Relaxed point defects in CaAl2Sb2O7 (R-3c)

Each is one defect in a periodic cell, named by the atoms that it adds and removes. Nearby atoms may have rearranged, and its site needn't be the most stable one. Unless it was free, the lattice is the bulk crystal's, which may come from another functional.

One O vacancy (Al16Ca8O55Sb16, charge +2), relaxed in r2SCAN:
95
Lattice="-10.6065 0 0 -5.3033 -9.1855 0 -5.3033 -3.0618 14.7774" pbc="T T T"
Ca -2.91 -4.505 0.014
Ca -5.268 -0.261 0.004
O -13.913 -9.182 1.4
O -8.64 -9.183 1.426
O -6.316 -7.465 1.399
O -9.116 -6.291 1.389
O -11.205 -4.743 1.397
O -5.873 -4.61 1.401
O -8.931 -2.915 1.445
O -3.642 -2.807 1.434
O -6.341 -1.781 1.405
O -11.573 -1.731 1.387
O -11.518 -7.387 1.512
O -14.228 -6.302 1.485
Al -7.998 -7.623 1.918
Al -10.611 -3.111 1.93
Al -13.235 -7.661 1.999
Al -5.289 -3.06 1.997
Sb -5.308 -6.156 2.474
Sb -7.982 -1.531 2.461
Sb -2.601 -1.494 2.458
Sb -10.597 -6.115 2.731
O -13.307 -7.782 3.74
O -7.981 -7.55 3.661
O -10.706 -3.091 3.675
O -5.317 -3.065 3.693
Sb -15.914 -9.194 4.654
Sb -10.631 -9.148 4.915
Sb -13.244 -4.634 4.928
Sb -7.999 -4.605 4.918
Al -7.94 -7.662 5.403
Al -5.312 -3.061 5.39
Al -10.631 -3.032 5.42
Al -13.32 -7.693 5.481
O -8.944 -9.017 5.907
O -6.225 -7.947 5.908
O -8.957 -3.223 5.927
O -11.235 -1.405 5.944
O -14.441 -9.024 6.009
O -11.636 -7.842 5.996
O -13.969 -6.133 5.964
O -8.624 -6.138 5.985
O -11.6 -4.4 5.983
O -6.365 -4.341 5.979
O -3.671 -3.325 5.967
O -5.909 -1.512 5.973
Ca -5.281 -5.843 7.394
Ca -7.734 -1.732 7.398
Ca -2.909 -1.626 7.367
Al -15.881 -9.189 7.546
Ca -10.602 -6.123 7.468
O -15.15 -10.641 8.317
O -17.528 -9.106 8.279
O -15.036 -7.801 8.334
O -12.236 -3.218 8.639
O -12.307 -8.995 8.654
O -7.279 -6.161 8.659
O -9.564 -7.887 8.82
O -12.634 -6.144 8.837
O -9.603 -4.35 8.839
O -9.992 -10.72 8.886
O -14.887 -4.359 8.886
O -6.931 -3.306 8.912
Al -10.68 -9.155 9.375
Al -7.949 -4.68 9.398
Al -13.187 -4.542 9.37
Sb -13.516 -7.758 9.589
Sb -7.722 -7.844 9.566
Sb -10.57 -2.78 9.583
Sb -5.289 -3.064 9.989
O -10.89 -9.185 11.078
O -7.813 -4.858 11.098
O -13.108 -4.313 11.068
Sb -10.588 -6.112 12.174
Sb -13.509 -10.613 12.579
Sb -18.309 -10.521 12.597
Sb -15.863 -6.389 12.572
Al -10.667 -9.213 12.778
Al -7.88 -4.641 12.8
Al -13.244 -4.495 12.768
O -12.232 -5.875 13.248
O -9.546 -10.474 13.337
O -9.989 -7.646 13.27
O -14.902 -4.82 13.319
O -9.58 -4.824 13.287
O -7.325 -3.04 13.335
O -12.29 -9.381 13.507
O -6.927 -5.97 13.52
O -12.569 -3.018 13.508
O -15.022 -10.552 13.843
O -15.121 -7.715 13.826
O -17.511 -9.262 13.888
Al -15.863 -9.149 14.613
Ca -5.285 -3.051 14.694
Ca -13.007 -7.459 14.757

One O vacancy (Al16Ca8O55Sb16, charge +3, atomic moments summing to 0.8 μB), relaxed in r2SCAN:
95
Lattice="-10.6065 0 0 -5.3033 -9.1855 0 -5.3033 -3.0618 14.7774" pbc="T T T"
Ca -2.927 -4.504 0.037
Ca -5.263 -0.276 0.022
O -13.909 -9.186 1.393
O -8.632 -9.175 1.415
O -6.311 -7.463 1.392
O -9.117 -6.292 1.375
O -11.203 -4.745 1.388
O -5.858 -4.614 1.396
O -8.941 -2.913 1.439
O -3.645 -2.793 1.432
O -6.352 -1.794 1.398
O -11.576 -1.729 1.383
O -11.516 -7.382 1.5
O -14.224 -6.311 1.48
Al -7.992 -7.617 1.916
Al -10.617 -3.109 1.934
Al -13.231 -7.667 1.999
Al -5.289 -3.061 1.999
Sb -5.302 -6.158 2.474
Sb -7.986 -1.536 2.461
Sb -2.601 -1.485 2.458
Sb -10.592 -6.116 2.73
O -13.305 -7.794 3.74
O -7.979 -7.538 3.658
O -10.717 -3.091 3.678
O -5.322 -3.065 3.694
Sb -15.911 -9.196 4.654
Sb -10.625 -9.145 4.914
Sb -13.245 -4.641 4.929
Sb -8.004 -4.6 4.919
Al -7.937 -7.655 5.4
Al -5.313 -3.06 5.388
Al -10.638 -3.034 5.422
Al -13.315 -7.699 5.48
O -8.94 -9.007 5.911
O -6.223 -7.951 5.917
O -8.967 -3.226 5.938
O -14.442 -9.024 6.02
O -11.632 -7.843 6.001
O -13.962 -6.14 5.971
O -8.621 -6.134 5.991
O -11.604 -4.402 5.991
O -6.376 -4.328 5.987
O -3.675 -3.338 5.97
O -5.894 -1.507 5.978
O -11.23 -1.402 5.958
Ca -2.928 -1.626 7.347
Ca -10.599 -6.124 7.448
Ca -5.276 -5.83 7.373
Ca -7.724 -1.748 7.382
Al -15.882 -9.191 7.525
O -15.14 -10.63 8.328
O -17.528 -9.119 8.283
O -15.052 -7.798 8.339
O -12.313 -8.992 8.649
O -12.231 -3.216 8.631
O -7.285 -6.165 8.654
O -9.558 -7.89 8.849
O -9.99 -10.718 8.899
O -12.638 -6.149 8.864
O -14.888 -4.361 8.893
O -9.603 -4.342 8.871
O -6.934 -3.304 8.93
Al -10.687 -9.159 9.381
Al -7.941 -4.682 9.409
Al -13.19 -4.534 9.371
Sb -13.528 -7.767 9.573
Sb -7.71 -7.849 9.55
Sb -10.575 -2.767 9.568
Sb -5.285 -3.064 9.998
O -10.937 -9.181 11.079
O -7.79 -4.905 11.102
O -13.089 -4.266 11.063
Sb -10.584 -6.114 12.164
Sb -13.52 -10.603 12.594
Sb -18.297 -10.517 12.612
Sb -15.867 -6.404 12.587
Al -10.674 -9.209 12.774
Al -7.881 -4.65 12.797
Al -13.236 -4.493 12.757
O -12.235 -5.877 13.228
O -9.541 -10.474 13.308
O -9.987 -7.648 13.262
O -14.901 -4.828 13.289
O -9.58 -4.822 13.276
O -7.33 -3.036 13.306
O -12.296 -9.383 13.512
O -6.919 -5.968 13.53
O -12.569 -3.014 13.51
O -15.038 -10.555 13.832
O -15.112 -7.726 13.819
O -17.51 -9.248 13.883
Al -15.864 -9.149 14.633
Ca -15.888 -3.055 14.713
Ca -12.998 -7.441 14.774

One O vacancy (Al16Ca8O55Sb16, charge +1, atomic moments summing to 0.5 μB), loosely relaxed in r2SCAN:
95
Lattice="-10.6065 0 0 -5.3033 -9.1855 0 -5.3033 -3.0618 14.7774" pbc="T T T"
Ca -7.739 -4.469 0.026
Ca -5.283 -0.252 0.037
Ca -2.898 -4.521 0.065
O -9.148 -6.259 1.326
O -13.925 -9.185 1.363
O -8.666 -9.157 1.441
O -6.37 -7.421 1.358
O -11.261 -4.718 1.389
O -5.885 -4.595 1.436
O -8.96 -2.903 1.4
O -3.656 -2.779 1.429
O -6.359 -1.779 1.409
O -11.583 -1.706 1.389
O -14.255 -6.318 1.51
O -11.53 -7.408 1.571
Al -8.067 -7.563 1.918
Al -10.633 -3.113 1.901
Al -13.251 -7.674 2.02
Al -5.295 -3.043 2.012
Sb -8.015 -1.534 2.438
Sb -5.348 -6.172 2.482
Sb -2.613 -1.464 2.466
Sb -10.798 -6.026 2.897
O -10.713 -3.119 3.65
O -13.463 -7.937 3.749
O -7.854 -7.591 3.659
O -5.304 -2.993 3.708
Sb -15.862 -9.18 4.641
Sb -10.594 -9.15 4.894
Sb -13.235 -4.622 4.856
Sb -7.981 -4.612 4.874
Al -7.886 -7.665 5.395
Al -10.629 -3.032 5.393
Al -5.291 -3.047 5.405
Al -13.312 -7.706 5.471
O -8.913 -9.006 5.902
O -6.172 -7.948 5.932
O -11.616 -7.826 5.948
O -13.952 -6.135 5.906
O -8.952 -3.231 5.889
O -11.216 -1.406 5.927
O -8.575 -6.14 5.973
O -11.605 -4.389 5.963
O -6.364 -4.319 5.977
O -3.671 -3.343 6.006
O -5.882 -1.488 5.987
O -14.418 -9.037 6.056
Ca -2.875 -1.638 7.342
Ca -10.583 -6.102 7.42
Ca -5.24 -5.814 7.362
Ca -7.728 -1.743 7.37
Al -15.857 -9.166 7.521
O -15.135 -10.628 8.311
O -17.509 -9.1 8.267
O -15.022 -7.779 8.342
O -12.283 -8.992 8.637
O -7.242 -6.147 8.658
O -12.219 -3.214 8.657
O -9.545 -7.871 8.797
O -12.616 -6.138 8.811
O -9.573 -4.336 8.81
O -9.957 -10.712 8.877
O -14.869 -4.354 8.9
O -6.911 -3.289 8.923
Al -10.651 -9.146 9.354
Al -7.926 -4.672 9.393
Al -13.168 -4.545 9.375
Sb -7.701 -7.836 9.549
Sb -13.488 -7.752 9.576
Sb -10.541 -2.775 9.575
Sb -5.262 -3.044 9.989
O -10.844 -9.177 11.06
O -7.831 -4.853 11.095
O -13.093 -4.366 11.079
Sb -10.618 -6.13 12.207
Sb -13.542 -10.626 12.583
Sb -18.284 -10.521 12.644
Sb -15.88 -6.426 12.593
Al -10.663 -9.223 12.767
Al -7.902 -4.655 12.801
Al -13.259 -4.523 12.782
O -9.547 -10.483 13.334
O -9.99 -7.661 13.291
O -12.261 -5.909 13.281
O -14.93 -4.828 13.305
O -9.604 -4.824 13.289
O -7.345 -3.053 13.332
O -12.297 -9.388 13.463
O -6.955 -5.988 13.517
O -12.576 -3.046 13.51
O -15.056 -10.571 13.828
O -15.148 -7.739 13.848
O -17.506 -9.297 13.966
Ca -10.617 -12.222 14.696
Al -15.84 -9.176 14.742

One Al vacancy (Al15Ca8O56Sb16, charge -3), loosely relaxed in r2SCAN:
95
Lattice="-10.6065 0 0 -5.3033 -9.1855 0 -5.3033 -3.0618 14.7774" pbc="T T T"
O -13.924 -9.166 1.373
O -6.333 -7.467 1.378
O -14.267 -6.274 1.444
O -11.315 -4.551 1.436
O -8.936 -2.85 1.434
O -11.58 -1.644 1.448
O -8.682 -9.208 1.455
O -11.601 -7.454 1.471
O -5.999 -4.571 1.451
O -3.634 -2.886 1.457
O -6.275 -1.681 1.505
O -8.909 -6.178 1.618
Al -8.004 -7.655 1.942
Al -13.279 -7.632 1.965
Al -5.295 -3.058 2.011
Al -10.61 -3.025 1.959
Sb -5.349 -6.135 2.432
Sb -10.651 -6.066 2.485
Sb -7.975 -1.486 2.455
Sb -2.649 -1.52 2.469
O -7.915 -7.757 3.687
O -13.318 -7.692 3.702
O -10.602 -3.069 3.695
O -5.29 -3.103 3.745
Sb -15.881 -9.184 4.938
Sb -10.579 -9.204 4.94
Sb -13.238 -4.593 4.945
Sb -7.91 -4.61 4.932
Al -13.244 -7.663 5.424
Al -7.932 -7.679 5.406
Al -10.582 -3.058 5.42
Al -5.286 -3.087 5.464
O -6.249 -7.802 5.945
O -8.645 -6.144 5.925
O -8.897 -3.23 5.929
O -14.24 -8.995 6.027
O -8.921 -9.031 5.986
O -11.568 -7.835 5.955
O -13.918 -6.125 5.984
O -11.579 -4.407 5.988
O -6.271 -4.443 6.028
O -3.613 -3.254 6.008
O -11.295 -1.527 5.955
O -5.954 -1.54 5.997
Ca -10.587 -6.091 7.438
Ca -13.254 -1.574 7.438
Ca -7.913 -1.568 7.42
Ca -15.86 -6.183 7.471
O -15.165 -10.82 8.593
O -17.558 -8.952 8.577
O -12.656 -6.18 8.749
O -7.255 -6.127 8.679
O -9.605 -4.445 8.685
O -9.941 -10.718 8.808
O -12.28 -9.006 8.775
O -9.604 -7.836 8.753
O -14.913 -4.406 8.803
O -6.951 -3.24 8.831
O -12.276 -3.22 8.86
O -14.997 -7.941 9.041
Al -15.983 -9.403 9.278
Al -7.982 -4.617 9.299
Al -10.607 -9.17 9.357
Al -13.233 -4.613 9.366
Sb -7.894 -7.659 9.746
Sb -13.23 -7.688 9.92
Sb -5.291 -3.068 9.894
Sb -10.582 -2.968 9.929
O -16.402 -10.236 10.753
O -7.945 -4.796 11.011
O -10.671 -9.06 11.063
O -13.217 -4.745 11.071
Sb -18.489 -10.535 12.201
Sb -15.859 -6.217 12.388
Sb -10.621 -6.058 12.361
Sb -13.52 -10.546 12.544
Al -7.893 -4.564 12.728
Al -10.614 -9.163 12.8
Al -13.258 -4.496 12.784
O -7.183 -3.007 13.133
O -17.819 -9.133 13.249
O -12.513 -2.957 13.228
O -9.668 -10.539 13.302
O -9.557 -4.72 13.34
O -14.942 -4.638 13.269
O -12.258 -9.28 13.412
O -9.973 -7.601 13.391
O -14.962 -7.498 13.413
O -6.922 -5.868 13.434
O -12.224 -5.777 13.472
O -14.704 -10.653 13.98
Ca -10.632 -12.177 14.587
Ca -15.987 -12.23 14.72
Ca -18.522 -7.642 14.661
Ca -13.262 -7.642 14.751

One Al vacancy (Al15Ca8O56Sb16, charge -2, atomic moments summing to 0.7 μB), loosely relaxed in r2SCAN:
95
Lattice="-10.6065 0 0 -5.3033 -9.1855 0 -5.3033 -3.0618 14.7774" pbc="T T T"
O -13.885 -9.134 1.311
O -6.285 -7.439 1.374
O -14.228 -6.246 1.407
O -11.274 -4.521 1.395
O -5.947 -4.536 1.434
O -8.911 -2.829 1.408
O -11.555 -1.615 1.428
O -8.631 -9.168 1.451
O -11.561 -7.446 1.461
O -3.614 -2.838 1.518
O -6.251 -1.652 1.515
O -8.871 -6.153 1.579
Al -13.245 -7.609 1.942
Al -7.957 -7.614 1.945
Al -10.584 -2.997 1.942
Al -5.284 -3.024 2.053
Sb -5.299 -6.1 2.422
Sb -7.97 -1.449 2.431
Sb -10.613 -6.037 2.452
Sb -2.597 -1.463 2.491
O -13.336 -7.695 3.678
O -7.894 -7.72 3.688
O -10.605 -3.034 3.678
O -5.33 -3.087 3.783
Sb -10.646 -9.26 4.947
Sb -13.309 -4.605 4.931
Sb -7.956 -4.643 4.948
Sb -15.937 -9.205 4.955
Al -13.288 -7.679 5.401
Al -7.984 -7.701 5.407
Al -10.618 -3.085 5.4
Al -5.345 -3.113 5.506
O -8.707 -6.175 5.938
O -11.622 -4.442 5.936
O -8.963 -9.075 5.954
O -14.29 -8.998 6.032
O -11.619 -7.868 5.953
O -6.318 -7.857 5.999
O -13.962 -6.146 5.974
O -6.313 -4.495 6.043
O -8.95 -3.273 5.962
O -3.663 -3.283 6.032
O -11.303 -1.562 5.992
O -6.024 -1.569 6.044
Ca -10.68 -6.14 7.379
Ca -13.282 -1.6 7.408
Ca -8.032 -1.573 7.44
Ca -15.896 -6.246 7.471
O -17.642 -9.019 8.682
O -9.667 -7.862 8.68
O -7.301 -6.161 8.676
O -9.648 -4.501 8.697
O -15.254 -10.856 8.797
O -9.95 -10.756 8.799
O -12.343 -9.071 8.798
O -12.754 -6.252 8.76
O -14.99 -4.458 8.804
O -12.303 -3.326 8.778
O -7.002 -3.254 8.797
O -15.079 -8.034 9.203
Al -10.647 -9.207 9.302
Al -13.313 -4.67 9.337
Al -7.995 -4.642 9.281
Al -16.106 -9.457 9.453
Sb -8.009 -7.66 9.74
Sb -10.649 -3.184 9.895
Sb -5.348 -3.093 9.868
Sb -13.265 -7.755 9.97
O -16.649 -10.263 10.943
O -10.612 -9.061 11.008
O -7.98 -4.757 10.997
O -13.212 -4.652 11.046
Sb -18.221 -10.398 12.33
Sb -15.785 -6.123 12.341
Sb -10.55 -6.022 12.349
Sb -13.466 -10.511 12.521
Al -10.533 -9.145 12.735
Al -7.833 -4.533 12.713
Al -13.194 -4.442 12.762
O -7.118 -2.969 13.081
O -9.504 -10.504 13.198
O -14.804 -7.453 13.236
O -12.385 -2.905 13.165
O -9.895 -7.591 13.336
O -14.862 -4.581 13.286
O -12.156 -9.297 13.399
O -17.63 -9.009 13.399
O -6.84 -5.821 13.418
O -9.477 -4.723 13.365
O -12.149 -5.709 13.451
O -14.673 -10.642 13.937
Ca -10.589 -12.138 14.583
Ca -13.207 -7.61 14.724
Ca -7.918 -7.499 14.723
Ca -10.578 -3.059 14.766

One Sb vacancy (Al16Ca8O56Sb15, charge -3), relaxed in r2SCAN:
95
Lattice="-10.6065 0 0 -5.3033 -9.1855 0 -5.3033 -3.0618 14.7774" pbc="T T T"
Ca -15.912 -9.189 0.068
Ca -10.631 -9.142 0.187
Ca -13.216 -4.599 0.193
Ca -7.991 -4.63 0.203
O -5.79 -4.622 1.195
O -3.703 -2.688 1.206
O -6.425 -1.844 1.217
O -8.595 -9.093 1.4
O -14.211 -6.372 1.399
O -9.038 -2.874 1.396
O -14.086 -9.188 1.469
O -6.208 -7.602 1.461
O -11.534 -1.574 1.467
O -11.587 -8.018 1.727
O -8.391 -5.978 1.828
O -11.786 -4.315 1.759
Al -5.306 -3.054 1.815
Al -13.208 -7.696 2.065
Al -7.926 -7.582 2.086
Al -10.685 -3.076 2.071
Sb -5.3 -6.133 2.37
Sb -7.989 -1.531 2.381
Sb -2.652 -1.493 2.375
O -5.305 -3.063 3.556
O -7.794 -8.016 3.785
O -13.598 -7.616 3.778
O -10.396 -2.766 3.777
Sb -8.002 -4.571 4.847
Sb -15.91 -9.187 4.941
Sb -10.565 -9.163 4.864
Sb -13.261 -4.648 4.852
Al -5.303 -3.066 5.279
Al -13.307 -7.664 5.456
Al -7.919 -7.704 5.458
Al -10.587 -3.015 5.454
O -11.598 -7.822 5.898
O -8.643 -6.143 5.876
O -11.579 -4.418 5.881
O -6.287 -4.424 5.873
O -3.638 -3.238 5.879
O -5.987 -1.539 5.882
O -14.252 -9.033 6.063
O -8.995 -8.978 6.084
O -6.261 -7.834 6.07
O -13.883 -6.098 6.078
O -8.946 -3.306 6.079
O -11.299 -1.512 6.065
Ca -10.602 -6.123 7.288
Ca -5.3 -6.092 7.322
Ca -7.928 -1.551 7.324
Ca -2.677 -1.551 7.326
O -12.27 -8.997 8.741
O -7.281 -6.133 8.741
O -12.255 -3.244 8.749
O -15.2 -10.714 8.827
O -9.93 -10.723 8.762
O -17.582 -9.032 8.828
O -14.935 -7.811 8.83
O -9.624 -7.815 8.796
O -12.556 -6.127 8.785
O -14.918 -4.403 8.757
O -9.627 -4.43 8.789
O -6.953 -3.245 8.761
Al -10.607 -9.188 9.323
Al -13.251 -4.592 9.321
Al -7.947 -4.597 9.32
Al -15.906 -9.186 9.388
Sb -13.238 -7.659 9.824
Sb -7.951 -7.641 9.828
Sb -10.608 -3.071 9.83
Sb -5.296 -3.063 9.822
O -10.651 -9.231 11.042
O -13.274 -4.554 11.039
O -7.901 -4.611 11.039
O -15.906 -9.189 11.118
Sb -10.62 -6.133 12.258
Sb -18.56 -10.72 12.355
Sb -13.277 -10.712 12.365
Sb -15.923 -6.148 12.36
Al -10.612 -9.182 12.782
Al -13.261 -4.607 12.78
Al -7.971 -4.601 12.779
Al -15.917 -9.19 12.861
O -9.885 -7.651 13.246
O -9.662 -4.737 13.238
O -9.645 -10.554 13.329
O -12.3 -5.999 13.255
O -14.934 -4.758 13.323
O -7.27 -3.077 13.332
O -14.913 -10.521 13.423
O -17.578 -9.39 13.406
O -12.27 -9.36 13.355
O -15.265 -7.655 13.425
O -6.988 -5.946 13.353
O -12.591 -3.08 13.35

One interstitial O atom (Al16Ca8O57Sb16, charge -2), loosely relaxed in r2SCAN:
97
Lattice="-10.6065 0 0 -5.3033 -9.1855 0 -5.3033 -3.0618 14.7774" pbc="T T T"
Ca -5.393 -9.089 0.049
Ca -10.596 -9.153 0.114
Ca -7.976 -4.669 0.085
Ca -13.27 -4.598 0.059
O -6.448 -7.338 1.264
O -14.284 -6.342 1.309
O -11.319 -4.581 1.322
O -13.962 -9.185 1.382
O -6.014 -4.536 1.399
O -8.941 -2.878 1.365
O -3.65 -2.857 1.432
O -11.586 -1.688 1.374
O -6.296 -1.68 1.444
O -8.596 -9.158 1.468
O -11.589 -7.499 1.506
O -8.969 -6.189 1.592
Al -10.62 -3.09 1.903
Al -13.29 -7.644 1.963
Al -5.316 -3.044 2.021
Al -8.07 -7.606 2.23
Sb -5.371 -6.146 2.399
Sb -7.996 -1.523 2.446
Sb -2.616 -1.523 2.458
Sb -10.663 -6.113 2.623
O -10.615 -3.051 3.638
O -13.395 -7.655 3.688
O -9.463 -7.66 3.692
O -7.056 -7.605 3.696
O -5.306 -3.071 3.746
Sb -10.661 -9.202 4.753
Sb -13.301 -4.607 4.935
Sb -7.922 -4.606 4.922
Sb -15.985 -9.168 4.994
Al -8.07 -7.689 5.159
Al -13.287 -7.672 5.411
Al -10.617 -3.087 5.363
Al -5.314 -3.038 5.481
O -8.961 -9.122 5.779
O -11.586 -7.816 5.871
O -8.603 -6.147 5.927
O -11.599 -4.451 5.935
O -13.957 -6.134 6
O -6.281 -4.442 6.004
O -8.951 -3.268 5.952
O -3.635 -3.254 6.02
O -11.309 -1.596 5.993
O -14.284 -8.976 6.058
O -6.454 -7.98 6.129
O -6.009 -1.547 6.064
Ca -7.974 -10.644 7.296
Ca -10.596 -6.163 7.272
Ca -5.385 -6.223 7.333
Ca -7.96 -1.534 7.321
O -9.618 -7.869 8.72
O -15.242 -10.728 8.81
O -9.924 -10.75 8.793
O -12.295 -9.02 8.772
O -14.953 -7.832 8.847
O -12.573 -6.136 8.796
O -7.29 -6.135 8.819
O -14.966 -4.47 8.798
O -9.65 -4.441 8.762
O -12.312 -3.246 8.778
O -7.001 -3.246 8.804
O -17.601 -9.05 8.883
Al -10.619 -9.209 9.3
Al -13.287 -4.61 9.345
Al -15.92 -9.206 9.402
Al -7.989 -4.603 9.354
Sb -13.254 -7.665 9.832
Sb -8.004 -7.664 9.835
Sb -10.641 -3.09 9.804
Sb -5.321 -3.09 9.819
O -10.594 -9.149 11.027
O -15.887 -9.227 11.13
O -13.29 -4.594 11.082
O -8.028 -4.591 11.081
Sb -18.571 -10.72 12.325
Sb -13.323 -10.718 12.325
Sb -15.938 -6.108 12.343
Sb -10.655 -6.105 12.356
Al -10.627 -9.174 12.754
Al -13.298 -4.584 12.819
Al -7.998 -4.591 12.809
Al -15.931 -9.173 12.856
O -9.663 -10.549 13.307
O -12.308 -9.332 13.273
O -14.936 -10.515 13.441
O -17.61 -9.356 13.374
O -9.953 -7.651 13.352
O -15.241 -7.631 13.372
O -7.013 -5.95 13.355
O -12.324 -5.948 13.383
O -9.66 -4.751 13.393
O -14.978 -4.724 13.358
O -12.586 -3.057 13.372
O -7.307 -3.057 13.35

One interstitial O atom (Al16Ca8O57Sb16, charge -1, atomic moments summing to 0.8 μB), loosely relaxed in r2SCAN:
97
Lattice="-10.6065 0 0 -5.3033 -9.1855 0 -5.3033 -3.0618 14.7774" pbc="T T T"
Ca -5.366 -9.133 0.012
Ca -13.263 -4.616 0.027
Ca -10.601 -9.158 0.065
Ca -7.98 -4.676 0.063
O -6.393 -7.373 1.274
O -11.308 -4.591 1.315
O -13.978 -9.194 1.403
O -8.587 -9.191 1.426
O -11.611 -7.477 1.433
O -14.274 -6.331 1.368
O -6.017 -4.555 1.434
O -8.931 -2.894 1.364
O -3.639 -2.878 1.408
O -11.577 -1.703 1.371
O -6.293 -1.675 1.426
O -8.976 -6.254 1.608
Al -10.611 -3.097 1.9
Al -13.282 -7.662 1.966
Al -5.306 -3.038 1.987
Al -8.008 -7.651 2.109
Sb -5.358 -6.151 2.42
Sb -7.988 -1.54 2.437
Sb -2.613 -1.545 2.441
Sb -10.703 -6.123 2.577
O -10.602 -3.055 3.636
O -9.731 -7.853 3.693
O -13.255 -7.701 3.7
O -7.256 -7.597 3.694
O -5.281 -2.981 3.713
Sb -10.636 -9.136 4.921
Sb -13.297 -4.587 4.928
Sb -7.952 -4.591 4.895
Sb -15.964 -9.155 4.982
Al -8.012 -7.683 5.271
Al -13.288 -7.661 5.426
Al -10.619 -3.071 5.359
Al -5.312 -3.039 5.438
O -8.938 -9.09 5.887
O -8.647 -6.139 5.893
O -11.611 -4.422 5.942
O -14.276 -8.986 6.039
O -11.611 -7.813 5.982
O -13.973 -6.122 5.969
O -6.294 -4.423 5.958
O -8.957 -3.26 5.953
O -3.648 -3.239 6.008
O -11.308 -1.565 5.966
O -6.022 -1.527 6.024
O -6.398 -7.931 6.117
Ca -10.606 -6.098 7.337
Ca -7.94 -10.691 7.359
Ca -5.362 -6.166 7.362
Ca -8.006 -1.533 7.366
O -9.637 -7.836 8.737
O -15.264 -10.715 8.799
O -9.94 -10.727 8.759
O -12.304 -9.021 8.785
O -14.954 -7.82 8.828
O -12.588 -6.127 8.785
O -7.307 -6.121 8.79
O -14.958 -4.439 8.8
O -9.646 -4.407 8.775
O -12.304 -3.241 8.797
O -6.993 -3.234 8.787
O -17.611 -9.029 8.869
Al -10.624 -9.191 9.31
Al -15.93 -9.185 9.392
Al -13.286 -4.603 9.359
Al -7.981 -4.587 9.352
Sb -13.266 -7.654 9.834
Sb -8.008 -7.642 9.835
Sb -10.637 -3.067 9.831
Sb -5.32 -3.058 9.817
O -10.578 -9.169 11.036
O -15.882 -9.214 11.117
O -13.274 -4.607 11.091
O -8.004 -4.587 11.076
Sb -18.569 -10.738 12.323
Sb -13.307 -10.726 12.317
Sb -15.933 -6.123 12.336
Sb -10.651 -6.124 12.354
Al -15.926 -9.181 12.843
Al -10.619 -9.189 12.765
Al -13.287 -4.602 12.826
Al -7.99 -4.599 12.804
O -9.648 -10.556 13.326
O -12.3 -9.348 13.289
O -14.927 -10.521 13.425
O -17.605 -9.367 13.359
O -9.954 -7.663 13.368
O -15.239 -7.643 13.377
O -12.315 -5.966 13.395
O -7.006 -5.96 13.353
O -9.655 -4.765 13.382
O -14.968 -4.745 13.361
O -12.587 -3.07 13.381
O -7.302 -3.063 13.351

One interstitial Ca atom (Al16Ca9O56Sb16, charge +2), loosely relaxed in r2SCAN:
97
Lattice="-10.6065 0 0 -5.3033 -9.1855 0 -5.3033 -3.0618 14.7774" pbc="T T T"
Ca -10.61 -6.12 0.044
Ca -7.693 -4.442 0.016
Ca -2.924 -4.447 0.009
Ca -5.297 -0.302 0.01
Ca -15.91 -9.187 0.064
O -8.632 -9.144 1.404
O -14.201 -6.318 1.408
O -5.868 -4.611 1.416
O -8.97 -2.91 1.41
O -3.672 -2.781 1.421
O -6.354 -1.79 1.42
O -13.91 -9.178 1.482
O -6.303 -7.458 1.483
O -11.595 -1.735 1.476
O -11.491 -7.463 1.616
O -8.998 -6.227 1.609
O -11.315 -4.685 1.621
Al -13.217 -7.651 2.048
Al -7.972 -7.625 2.045
Al -10.618 -3.094 2.049
Al -5.3 -3.061 2.044
Sb -5.241 -6.141 2.499
Sb -7.995 -1.569 2.5
Sb -2.656 -1.47 2.498
Sb -10.597 -6.126 2.894
O -5.301 -3.068 3.741
O -8.1 -7.644 3.756
O -13.173 -7.53 3.759
O -10.539 -3.175 3.76
Sb -15.916 -9.188 4.894
Sb -10.604 -9.175 4.998
Sb -13.253 -4.606 4.997
Sb -7.976 -4.594 5.001
Al -13.261 -7.653 5.491
Al -7.958 -7.658 5.489
Al -10.605 -3.059 5.493
Al -5.304 -3.064 5.46
O -14.235 -9.066 5.907
O -6.249 -7.793 5.913
O -11.344 -1.512 5.919
O -8.943 -9.018 6.028
O -11.592 -7.836 6.048
O -13.945 -6.12 6.031
O -8.64 -6.123 6.045
O -11.594 -4.419 6.04
O -6.311 -4.397 6.014
O -3.648 -3.267 6.018
O -8.935 -3.236 6.037
O -5.958 -1.529 6.014
Ca -5.313 -6.042 7.364
Ca -7.879 -1.559 7.366
Ca -2.716 -1.581 7.366
Ca -10.609 -6.124 7.452
O -15.245 -10.764 8.506
O -17.609 -8.971 8.508
O -14.872 -7.819 8.506
O -9.93 -10.71 8.832
O -12.288 -9.013 8.795
O -7.258 -6.133 8.792
O -14.917 -4.412 8.831
O -9.62 -4.44 8.846
O -12.268 -3.219 8.797
O -6.97 -3.243 8.835
Al -15.908 -9.185 8.896
O -9.64 -7.818 8.854
O -12.556 -6.108 8.852
Al -10.63 -9.182 9.384
Al -13.243 -4.57 9.385
Al -7.945 -4.615 9.38
Sb -13.35 -7.668 9.746
Sb -7.891 -7.724 9.746
Sb -10.57 -2.973 9.746
Sb -5.301 -3.059 9.86
O -15.903 -9.181 10.627
O -10.687 -9.229 11.115
O -7.886 -4.648 11.111
O -13.253 -4.498 11.116
Sb -10.619 -6.13 12.219
Sb -18.614 -10.783 12.296
Sb -13.19 -10.732 12.292
Al -15.913 -9.188 12.279
Sb -15.946 -6.057 12.292
Al -10.634 -9.202 12.827
Al -13.264 -4.57 12.829
Al -7.942 -4.609 12.824
O -14.992 -10.485 13.144
O -17.5 -9.341 13.142
O -15.256 -7.738 13.145
O -10 -7.636 13.338
O -12.231 -5.907 13.337
O -9.616 -4.841 13.332
O -9.601 -10.516 13.417
O -12.299 -9.382 13.433
O -6.955 -5.962 13.431
O -14.921 -4.806 13.413
O -7.318 -3.058 13.415
O -12.587 -3.04 13.441
